Relaxed point defects in Rb2Zn2O3 (P21/c)

Each is one defect in a periodic cell, named by the atoms that it adds and removes. Nearby atoms may have rearranged, and its site needn't be the most stable one. Unless it was free, the lattice is the bulk crystal's, which may come from another functional.

Li in place of one Zn atom (LiO36Rb24Zn23, charge +1), loosely relaxed in r2SCAN:
84
Lattice="0.6723 0 12.1129 8.5088 -6.1878 -6.085 8.5088 6.1878 -6.085" pbc="T T T"
Rb 14.016 0.716 -9.679
O 14.271 -0.974 -7.385
Li 15.088 0.777 -6.919
Zn 9.691 0.717 -6.588
Rb 12.675 2.471 -6.62
O 11.461 0.063 -6.137
Zn 13.162 -0.767 -5.763
Rb 10.177 -2.31 -5.605
Rb 10.105 3.853 -5.556
O 15.694 0.567 -5.195
O 14.268 1.008 -4.995
O 8.556 0.954 -4.913
O 8.595 -5.355 -4.847
O 7.225 -2.165 -4.344
O 13.091 -2.154 -4.292
O 7.221 4.039 -4.216
Zn 8.396 -3.773 -3.56
Rb 11.435 0.775 -3.576
Rb 5.635 0.694 -3.537
Zn 8.374 2.441 -3.485
O 10.169 -3.12 -3.033
O 10.095 3.217 -2.973
Rb 14.823 -0.624 -2.712
Zn 6.076 -2.446 -2.646
Zn 11.936 -2.415 -2.616
Rb 8.852 -0.753 -2.605
Zn 6.006 3.732 -2.609
Zn 11.899 3.77 -2.579
Rb 8.687 5.554 -2.342
O 7.207 -3.994 -2.002
O 13.076 2.182 -1.881
O 7.238 2.175 -1.832
O 11.763 -0.896 -1.262
O 5.867 -0.938 -1.218
Rb 10.033 -4.054 -0.528
Zn 7.081 0.637 -0.475
Zn 12.966 0.647 -0.523
Rb 4.256 2.329 -0.505
Rb 10.098 2.262 -0.49
Zn 1.236 0.664 -0.42
O 14.767 -0.001 -0.111
O 8.82 -0.115 -0.021
O 2.984 -0.032 0.03
Rb 7.476 -2.507 0.403
Rb 13.43 -2.332 0.397
Zn 10.602 -0.759 0.386
Zn 16.527 -0.686 0.404
Rb 7.587 3.986 0.406
Zn 4.765 -0.667 0.479
O 11.811 0.872 1.149
O 5.929 0.925 1.17
O 10.481 -2.289 1.744
O 10.467 4.016 1.786
O 4.573 -2.171 1.876
Rb 9.178 -5.516 2.505
Zn 11.696 -3.774 2.544
Rb 8.902 0.791 2.476
Zn 11.713 2.388 2.492
Zn 5.788 2.459 2.515
Rb 2.918 0.685 2.576
Zn 5.769 -3.665 2.653
O 7.581 -3.163 3
O 7.571 3.132 2.953
Zn 9.333 -2.419 3.416
Rb 12.116 -0.806 3.447
Rb 6.33 -0.702 3.432
Zn 9.323 3.767 3.508
O 10.56 -3.985 4.228
O 4.627 2.197 4.172
O 10.553 2.245 4.158
O 9.202 -0.88 4.771
O 9.195 5.298 4.832
O 3.28 -0.891 4.902
Rb 7.729 -3.938 5.517
Zn 4.546 0.74 5.537
Rb 7.542 2.4 5.55
O 6.272 0.029 5.993
Rb 5.195 -2.436 6.423
Zn 8.058 -0.65 6.436
Zn 2.629 -0.883 6.689
O 3.341 0.863 7.225
O 4.948 -3.068 8.98
O 4.955 3.005 9.01
Rb 3.715 -0.769 9.637

Li in place of one Zn atom (LiO36Rb24Zn23, charge +3), loosely relaxed in r2SCAN:
84
Lattice="0.6723 0 12.1129 8.5088 -6.1878 -6.085 8.5088 6.1878 -6.085" pbc="T T T"
Rb 14.107 0.605 -9.419
O 14.87 -0.626 -6.798
Zn 9.785 0.715 -6.579
Li 15.179 1.262 -6.516
Rb 12.644 2.542 -6.525
O 11.604 0.018 -6.179
O 16.115 -0.222 -6.135
Rb 10.194 -2.311 -5.612
Rb 10.081 3.992 -5.543
Zn 13.311 -0.507 -5.406
O 8.58 -5.287 -4.881
O 8.638 0.892 -4.946
O 14.207 1.144 -4.774
O 7.189 -2.135 -4.331
O 7.307 4.026 -4.306
O 13.097 -2.1 -4.207
Zn 8.372 -3.738 -3.574
Zn 8.503 2.325 -3.555
Rb 5.472 0.479 -3.545
Rb 11.43 0.79 -3.534
O 10.162 -3.089 -3.05
O 10.144 3.173 -3.024
Zn 6.09 3.341 -3.019
Zn 6.059 -2.454 -2.606
Zn 11.903 -2.382 -2.588
Rb 8.838 -0.773 -2.597
Rb 14.792 -0.646 -2.553
Zn 11.913 3.827 -2.569
Rb 8.747 5.479 -2.435
O 7.216 2.032 -2.028
O 7.265 -3.851 -1.929
O 13.054 2.227 -1.804
O 5.83 -0.946 -1.17
O 11.763 -0.866 -1.235
Rb 10.003 -4.105 -0.597
Zn 7.037 0.578 -0.54
Zn 1.19 0.751 -0.49
Rb 10.268 2.279 -0.535
Rb 4.32 2.484 -0.494
Zn 12.968 0.694 -0.438
O 8.829 0.013 -0.036
O 2.976 0.142 -0.007
O 14.733 0.047 0.059
Rb 13.399 -2.342 0.355
Zn 10.585 -0.74 0.386
Zn 16.529 -0.608 0.391
Rb 7.582 3.43 0.419
Rb 7.55 -2.333 0.467
Zn 4.718 -0.573 0.497
O 5.932 0.983 1.142
O 11.792 0.852 1.199
O 10.437 -2.298 1.699
O 10.441 3.959 1.806
O 4.534 -2.037 1.903
Rb 8.841 -5.482 2.285
Zn 11.644 -3.835 2.489
Rb 8.919 0.815 2.505
Zn 11.711 2.356 2.541
Rb 2.892 0.722 2.56
Zn 5.747 2.463 2.59
Zn 5.698 -3.66 2.659
O 7.535 -3.114 3.002
O 7.526 3.139 3.041
O 13.469 3.065 2.953
Zn 9.316 -2.431 3.411
Rb 12.046 -0.845 3.415
Rb 6.334 -0.663 3.427
Zn 9.29 3.798 3.509
O 10.492 -4 4.121
O 4.573 2.188 4.192
O 10.561 2.265 4.207
O 9.243 -0.888 4.77
O 9.15 5.378 4.787
O 3.237 -0.877 4.926
Rb 7.641 -3.878 5.52
Zn 4.514 0.705 5.537
Rb 7.571 2.365 5.581
O 6.277 0.03 5.979
Zn 8.076 -0.661 6.408
Rb 5.158 -2.412 6.488
Zn 2.55 -0.904 6.71
O 3.317 0.834 7.242
O 4.938 3.028 8.994
Rb 3.571 -0.844 9.691

Li in place of one Zn atom (LiO36Rb24Zn23, charge +2, atomic moments summing to 0.9 μB), loosely relaxed in r2SCAN:
84
Lattice="0.6723 0 12.1129 8.5088 -6.1878 -6.085 8.5088 6.1878 -6.085" pbc="T T T"
Rb 14.09 0.603 -9.421
O 14.875 -0.622 -6.786
Zn 9.781 0.724 -6.581
Li 15.175 1.269 -6.534
Rb 12.646 2.557 -6.533
O 11.613 0.032 -6.182
O 16.092 -0.22 -6.105
Rb 10.192 -2.304 -5.613
Rb 10.077 4.003 -5.541
Zn 13.291 -0.524 -5.395
O 8.582 -5.299 -4.868
O 8.641 0.896 -4.943
O 14.221 1.13 -4.787
O 7.198 -2.141 -4.334
O 7.308 4.031 -4.304
O 13.103 -2.104 -4.215
Zn 8.376 -3.737 -3.571
Zn 8.507 2.329 -3.552
Rb 5.462 0.467 -3.541
Rb 11.416 0.801 -3.525
O 10.163 -3.088 -3.051
O 10.138 3.187 -3.017
Zn 6.087 3.331 -3.033
Zn 6.065 -2.459 -2.607
Zn 11.902 -2.38 -2.592
Rb 8.836 -0.775 -2.601
Rb 14.801 -0.646 -2.552
Zn 11.913 3.826 -2.572
Rb 8.748 5.487 -2.433
O 7.207 2.039 -2.029
O 7.267 -3.872 -1.924
O 13.056 2.227 -1.807
O 5.829 -0.952 -1.175
O 11.766 -0.861 -1.244
Rb 10.013 -4.1 -0.603
Zn 7.029 0.566 -0.539
Zn 1.196 0.755 -0.481
Rb 10.29 2.269 -0.538
Rb 4.313 2.468 -0.499
Zn 12.972 0.694 -0.435
O 8.827 0.022 -0.039
O 2.977 0.14 -0.009
O 14.733 0.041 0.059
Rb 13.396 -2.336 0.349
Zn 10.58 -0.741 0.376
Zn 16.529 -0.603 0.384
Rb 7.579 3.416 0.421
Rb 7.558 -2.329 0.459
Zn 4.716 -0.576 0.496
O 5.932 0.986 1.148
O 11.793 0.847 1.209
O 10.436 -2.304 1.69
O 10.429 3.964 1.796
O 4.54 -2.048 1.903
Rb 8.862 -5.468 2.306
Zn 11.638 -3.828 2.49
Rb 8.917 0.81 2.509
Zn 11.717 2.355 2.543
Rb 2.895 0.723 2.56
Zn 5.747 2.458 2.595
Zn 5.703 -3.656 2.659
O 13.47 3.063 2.949
O 7.536 -3.128 2.997
O 7.525 3.14 3.042
Zn 9.308 -2.431 3.412
Rb 12.038 -0.848 3.415
Rb 6.344 -0.669 3.42
Zn 9.286 3.799 3.511
O 10.494 -3.99 4.126
O 4.571 2.191 4.197
O 10.563 2.274 4.21
O 9.249 -0.879 4.766
O 9.153 5.381 4.777
O 3.227 -0.871 4.928
Rb 7.655 -3.887 5.525
Zn 4.52 0.706 5.538
Rb 7.572 2.36 5.581
O 6.276 0.03 5.977
Zn 8.074 -0.664 6.41
Rb 5.152 -2.402 6.491
Zn 2.555 -0.901 6.713
O 3.311 0.834 7.248
O 4.935 3.033 8.99
Rb 3.573 -0.847 9.687

Li in place of one Zn atom (LiO96Rb64Zn63, charge -1), relaxed in r2SCAN:
224
Lattice="11.1209 0 -12.151 11.7932 12.3755 -0.0381 11.7932 -12.3755 -0.0381" pbc="T T T"
O 19.958 0 -12.16
O 31.755 0.004 -12.187
O 25.859 6.19 -12.186
Zn 21.741 -6.85 -11.754
Zn 27.634 -6.872 -11.75
Rb 24.549 -8.542 -11.746
Rb 18.653 -2.363 -11.7
Rb 24.551 -2.357 -11.721
Rb 30.452 -2.353 -11.729
Zn 15.835 -0.679 -11.698
Zn 21.733 -0.675 -11.723
Zn 27.63 -0.681 -11.74
Zn 33.53 -0.675 -11.744
Rb 18.65 3.842 -11.695
Rb 24.558 3.824 -11.732
Rb 30.471 3.848 -11.743
Zn 21.742 5.511 -11.735
Zn 27.633 5.513 -11.738
Rb 24.548 10.028 -11.707
O 17.037 -5.279 -10.972
O 22.944 -5.268 -11
O 11.152 0.906 -10.965
O 17.035 0.895 -10.963
O 22.936 0.904 -10.995
O 28.822 0.897 -11.004
O 17.028 7.078 -10.981
O 22.937 7.102 -10.987
O 21.585 -8.329 -10.415
O 27.476 -2.194 -10.366
O 21.587 3.999 -10.35
O 27.483 4.001 -10.373
O 15.683 -2.195 -10.326
O 21.586 -2.187 -10.345
O 15.708 3.999 -10.333
O 21.565 10.178 -10.346
Rb 19.998 -11.641 -9.554
Zn 22.785 -9.931 -9.632
Rb 19.974 -5.458 -9.629
Rb 25.85 -5.465 -9.638
Rb 14.053 -5.426 -9.591
Zn 16.882 -3.773 -9.59
Zn 22.785 -3.775 -9.614
Zn 28.666 -3.793 -9.637
Rb 14.021 0.705 -9.583
Rb 19.961 0.727 -9.607
Rb 25.866 0.729 -9.638
Zn 16.885 2.406 -9.595
Zn 22.785 2.414 -9.62
Zn 28.691 2.413 -9.63
Rb 19.987 6.903 -9.616
Zn 22.776 8.633 -9.601
O 18.659 -9.266 -9.157
O 24.555 -3.097 -9.159
O 12.785 3.105 -9.163
O 24.556 3.093 -9.172
O 18.648 9.211 -9.167
O 18.66 -3.099 -9.142
O 12.746 -3.047 -9.105
O 18.662 3.083 -9.141
Zn 20.455 -8.608 -8.718
Rb 17.356 -6.927 -8.667
Rb 23.235 -6.946 -8.69
Zn 14.531 -2.405 -8.657
Zn 20.436 -2.426 -8.691
Zn 26.33 -2.422 -8.706
Rb 29.178 -0.767 -8.698
Rb 17.342 -0.746 -8.665
Rb 23.251 -0.741 -8.691
Zn 14.542 3.762 -8.683
Zn 20.435 3.761 -8.693
Zn 26.334 3.768 -8.721
Rb 17.36 5.449 -8.67
Rb 23.248 5.45 -8.695
Zn 20.398 9.94 -8.676
Rb 11.335 -0.681 -8.58
O 21.633 -4.004 -7.958
O 21.634 2.18 -7.962
O 27.516 2.183 -7.994
O 9.86 2.299 -7.999
O 21.631 8.353 -7.956
O 15.73 -4.003 -7.938
O 15.734 2.178 -7.949
O 15.719 8.366 -7.938
O 14.397 -7.105 -7.297
O 20.265 -7.072 -7.315
O 8.408 -0.993 -7.296
O 14.432 -0.913 -7.285
O 20.288 -0.914 -7.309
O 26.175 -0.913 -7.333
O 14.384 5.277 -7.295
O 20.281 5.264 -7.311
Rb 18.775 -10.057 -6.596
Zn 15.579 -5.513 -6.56
Zn 21.471 -5.531 -6.578
Rb 24.554 -3.851 -6.604
Rb 18.667 -3.834 -6.582
Zn 15.589 0.674 -6.561
Zn 21.48 0.673 -6.58
Zn 27.385 0.677 -6.605
Rb 12.735 2.328 -6.587
Rb 18.663 2.358 -6.579
Rb 24.567 2.355 -6.612
Zn 15.576 6.858 -6.559
Zn 21.482 6.864 -6.577
Rb 18.669 8.551 -6.583
Rb 12.739 -3.814 -6.548
Li 9.715 0.619 -6.446
O 17.354 -12.359 -6.112
O 17.352 -6.177 -6.108
O 17.371 0.002 -6.11
O 23.253 -0.002 -6.132
O 11.447 6.163 -6.086
O 17.35 6.18 -6.108
O 23.256 6.171 -6.138
O 11.502 -0.019 -6.048
Rb 16.109 -8.575 -5.659
Zn 19.122 -6.869 -5.659
Rb 21.949 -2.365 -5.654
Zn 19.134 -0.678 -5.653
Zn 25.027 -0.68 -5.681
Rb 21.947 3.825 -5.657
Zn 19.125 5.509 -5.66
Zn 13.24 -6.871 -5.648
Rb 16.057 -2.362 -5.628
Rb 10.126 -2.296 -5.628
Zn 13.231 -0.672 -5.639
Zn 7.374 -0.642 -5.625
Rb 10.115 3.768 -5.635
Rb 16.034 3.818 -5.639
Zn 13.221 5.492 -5.643
Rb 16.065 10.03 -5.633
O 26.214 0.904 -4.953
O 14.424 -5.285 -4.909
O 20.321 -5.273 -4.918
O 14.468 0.919 -4.9
O 20.331 0.906 -4.921
O 14.42 7.087 -4.904
O 20.322 7.078 -4.929
O 8.483 0.869 -4.782
O 13.074 -8.382 -4.271
O 18.958 -8.375 -4.286
O 18.979 -2.183 -4.272
O 24.865 -2.191 -4.301
O 13.073 3.992 -4.262
O 18.971 3.996 -4.276
O 7.162 -2.214 -4.236
O 13.112 -2.212 -4.24
Rb 17.352 0.743 -3.551
Rb 23.249 0.734 -3.572
Rb 17.348 6.927 -3.552
Zn 14.274 -9.958 -3.543
Rb 17.36 -5.451 -3.55
Rb 11.471 -5.446 -3.546
Zn 8.372 -3.768 -3.527
Zn 14.282 -3.771 -3.523
Zn 20.171 -3.768 -3.543
Rb 5.579 0.731 -3.515
Rb 11.398 0.735 -3.539
Zn 8.363 2.366 -3.49
Zn 14.267 2.411 -3.535
Zn 20.167 2.42 -3.541
Rb 11.446 6.918 -3.532
Zn 14.266 8.603 -3.532
O 16.041 -9.282 -3.083
O 10.159 -3.114 -3.074
O 16.058 -3.099 -3.066
O 21.942 -3.088 -3.093
O 16.041 3.102 -3.07
O 21.942 3.093 -3.098
O 16.035 9.279 -3.075
O 10.127 3.113 -3.041
Zn 11.923 -8.604 -2.615
Rb 14.741 -6.929 -2.616
Zn 6.019 -2.42 -2.591
Zn 11.927 -2.42 -2.622
Zn 17.823 -2.416 -2.615
Rb 8.822 -0.784 -2.561
Rb 14.741 -0.734 -2.609
Rb 20.636 -0.732 -2.602
Zn 6.023 3.767 -2.591
Zn 11.908 3.762 -2.616
Zn 17.814 3.772 -2.621
Rb 8.824 5.441 -2.595
Rb 14.727 5.447 -2.6
Rb 20.643 5.458 -2.631
Zn 11.922 9.959 -2.601
Rb 14.745 11.643 -2.607
O 13.118 -10.192 -1.886
O 7.22 -3.999 -1.857
O 13.127 -4.004 -1.866
O 19.021 -3.996 -1.884
O 13.113 2.182 -1.879
O 19.015 2.186 -1.886
O 13.115 8.375 -1.871
O 7.204 2.202 -1.817
O 11.776 -7.081 -1.257
O 17.667 -7.091 -1.255
O 23.556 -0.908 -1.266
O 5.868 -0.913 -1.201
O 11.763 -0.917 -1.226
O 17.668 -0.904 -1.243
O 11.778 5.283 -1.229
O 17.663 5.284 -1.246
Rb 10.155 -10.03 -0.499
Zn 7.068 -5.501 -0.483
Zn 12.974 -5.507 -0.503
Rb 4.248 -3.828 -0.479
Rb 10.159 -3.817 -0.508
Rb 16.044 -3.835 -0.515
Zn 1.174 0.677 -0.46
Zn 7.064 0.679 -0.468
Zn 12.961 0.67 -0.51
Zn 18.866 0.679 -0.494
Rb 4.258 2.349 -0.482
Rb 16.053 2.349 -0.517
Rb 10.138 2.354 -0.498
Zn 7.072 6.864 -0.474
Zn 12.967 6.867 -0.489
Rb 10.151 8.546 -0.496
O 14.743 -6.193 -0.051
O 8.846 -6.156 -0.047
O 2.947 0 -0.009
O 14.736 -0.003 -0.047
O 8.848 6.187 -0.032
